Relaxed structures from a DFT study of the reaction PH2* → PH* + H* (decomposition of an adsorbed fragment; the group's H moves to a surface C atom that is two bonds from its site) at two neighbouring atoms of a step's edge (C-PH2 and bare C) on otherwise H-covered 4H-SiC(0001) with bilayer steps

They can include metastable forms and reference structures, such as a clean host or a free molecule. Learned potentials proposed many of the starting structures, and made any amorphous part.

A slab (C80H64PSi80, net moment 1 μB), relaxed in r2SCAN+rVV10 with the first 96 atoms held:
225
Lattice="12.2996 0 0 0 21.3035 0 0 0 22.5" pbc="T T F"
H 0 1.775 6
H 3.075 1.775 6
H 6.15 1.775 6
H 9.225 1.775 6
H 1.537 4.438 6
H 4.612 4.438 6
H 7.687 4.438 6
H 10.762 4.438 6
H 0 7.101 6
H 3.075 7.101 6
H 6.15 7.101 6
H 9.225 7.101 6
H 1.537 9.764 6
H 4.612 9.764 6
H 7.687 9.764 6
H 10.762 9.764 6
H 0 12.427 6
H 3.075 12.427 6
H 6.15 12.427 6
H 9.225 12.427 6
H 1.537 15.09 6
H 4.612 15.09 6
H 7.687 15.09 6
H 10.762 15.09 6
H 0 17.753 6
H 3.075 17.753 6
H 6.15 17.753 6
H 9.225 17.753 6
H 1.537 20.416 6
H 4.612 20.416 6
H 7.687 20.416 6
H 10.762 20.416 6
C 0 1.775 7.08
C 3.075 1.775 7.08
C 6.15 1.775 7.08
C 9.225 1.775 7.08
C 1.537 4.438 7.08
C 4.612 4.438 7.08
C 7.687 4.438 7.08
C 10.762 4.438 7.08
C 0 7.101 7.08
C 3.075 7.101 7.08
C 6.15 7.101 7.08
C 9.225 7.101 7.08
C 1.537 9.764 7.08
C 4.612 9.764 7.08
C 7.687 9.764 7.08
C 10.762 9.764 7.08
C 0 12.427 7.08
C 3.075 12.427 7.08
C 6.15 12.427 7.08
C 9.225 12.427 7.08
C 1.537 15.09 7.08
C 4.612 15.09 7.08
C 7.687 15.09 7.08
C 10.762 15.09 7.08
C 0 17.753 7.08
C 3.075 17.753 7.08
C 6.15 17.753 7.08
C 9.225 17.753 7.08
C 1.537 20.416 7.08
C 4.612 20.416 7.08
C 7.687 20.416 7.08
C 10.762 20.416 7.08
Si 0 0 7.707
Si 3.075 0 7.707
Si 6.15 0 7.707
Si 9.225 0 7.707
Si 1.537 2.663 7.707
Si 4.612 2.663 7.707
Si 7.687 2.663 7.707
Si 10.762 2.663 7.707
Si 0 5.326 7.707
Si 3.075 5.326 7.707
Si 6.15 5.326 7.707
Si 9.225 5.326 7.707
Si 1.537 7.989 7.707
Si 4.612 7.989 7.707
Si 7.687 7.989 7.707
Si 10.762 7.989 7.707
Si 0 10.652 7.707
Si 3.075 10.652 7.707
Si 6.15 10.652 7.707
Si 9.225 10.652 7.707
Si 1.537 13.315 7.707
Si 4.612 13.315 7.707
Si 7.687 13.315 7.707
Si 10.762 13.315 7.707
Si 0 15.978 7.707
Si 3.075 15.978 7.707
Si 6.15 15.978 7.707
Si 9.225 15.978 7.707
Si 1.537 18.641 7.707
Si 4.612 18.641 7.707
Si 7.687 18.641 7.707
Si 10.762 18.641 7.707
C 0 0.005 9.546
C 3.075 0.004 9.546
C 6.15 0.005 9.546
C 9.224 0.005 9.546
C 1.537 2.647 9.578
C 4.612 2.646 9.578
C 7.687 2.648 9.578
C 10.762 2.648 9.578
C -0.001 5.295 9.601
C 3.076 5.295 9.598
C 6.147 5.295 9.599
C 9.224 5.296 9.602
C 1.537 7.966 9.602
C 4.611 7.984 9.621
C 7.686 7.961 9.599
C 10.761 7.968 9.604
C 0.001 10.643 9.612
C 3.074 10.648 9.618
C 9.225 10.644 9.61
C 6.148 10.651 9.616
C 1.529 13.327 9.58
C 4.615 13.318 9.606
C 7.701 13.329 9.576
C 10.763 13.32 9.596
C -0.001 15.996 9.6
C 3.075 15.994 9.6
C 6.15 15.994 9.6
C 9.227 15.997 9.599
C 1.538 18.676 9.649
C 4.613 18.675 9.649
C 7.687 18.676 9.649
C 10.762 18.677 9.649
Si 0 1.754 10.172
Si 3.074 1.753 10.171
Si 6.15 1.754 10.172
Si 9.224 1.755 10.172
Si 1.537 4.398 10.228
Si 4.611 4.396 10.228
Si 7.686 4.399 10.229
Si 10.762 4.398 10.23
Si -0.001 7.064 10.234
Si 3.074 7.064 10.232
Si 6.147 7.064 10.232
Si 9.225 7.065 10.237
Si 1.538 9.74 10.248
Si 10.761 9.744 10.246
Si 7.684 9.752 10.237
Si 0.001 12.431 10.204
Si 3.057 12.439 10.198
Si 6.176 12.443 10.203
Si 9.224 12.431 10.207
Si 1.536 15.101 10.21
Si 4.613 15.1 10.22
Si 7.691 15.1 10.209
Si 10.763 15.101 10.214
Si 0 17.772 10.244
Si 3.075 17.77 10.244
Si 6.15 17.77 10.244
Si 9.226 17.772 10.244
Si 4.612 9.771 10.285
Si 1.537 20.494 10.256
Si 4.612 20.494 10.256
Si 7.687 20.494 10.256
Si 10.762 20.495 10.256
H 0.012 12.467 11.696
H 2.967 12.495 11.678
H 6.289 12.502 11.676
H 9.209 12.456 11.698
H 1.536 15.083 11.7
H 4.612 15.1 11.709
H 7.691 15.082 11.699
H 10.763 15.094 11.704
H 0 17.737 11.736
H 3.074 17.736 11.736
H 6.151 17.736 11.736
H 9.225 17.737 11.736
C -0.001 1.582 12.047
C 3.073 1.581 12.047
C 6.15 1.582 12.047
C 9.224 1.583 12.047
C 1.535 4.285 12.115
C 4.609 4.281 12.115
C 7.687 4.288 12.117
C 10.762 4.287 12.117
C 3.069 6.972 12.112
C 6.142 6.966 12.113
C 9.229 6.983 12.127
C 12.298 6.985 12.121
C 7.674 9.484 12.068
C 1.542 9.618 12.126
C 10.765 9.637 12.123
C 4.602 9.669 12.203
Si 1.536 0.513 12.345
Si 4.612 0.514 12.346
Si 7.687 0.514 12.346
Si 10.761 0.514 12.346
H 1.535 10.633 12.548
H 10.772 10.651 12.546
Si 3.072 3.354 12.718
Si 6.149 3.356 12.718
Si 9.224 3.357 12.719
Si 12.298 3.355 12.719
Si 1.533 6.074 12.732
Si 4.603 6.067 12.731
Si 7.686 6.078 12.735
Si 10.766 6.075 12.738
Si 3.07 8.732 12.767
Si 6.135 8.735 12.769
Si -0.001 8.759 12.753
Si 9.232 8.773 12.763
P 4.595 11.269 13.22
H 1.536 21.195 13.697
H 4.612 21.197 13.697
H 7.687 21.198 13.698
H 10.761 21.197 13.697
H 3.378 11.061 13.933
H 0 3.345 14.209
H 3.072 3.345 14.208
H 6.148 3.347 14.209
H 9.223 3.347 14.209
H 1.538 6.086 14.223
H 4.603 6.085 14.222
H 7.679 6.089 14.226
H 10.769 6.083 14.23
H 12.296 8.762 14.243
H 3.065 8.686 14.255
H 6.16 8.69 14.256
H 9.219 8.782 14.252
H 5.371 10.784 14.314
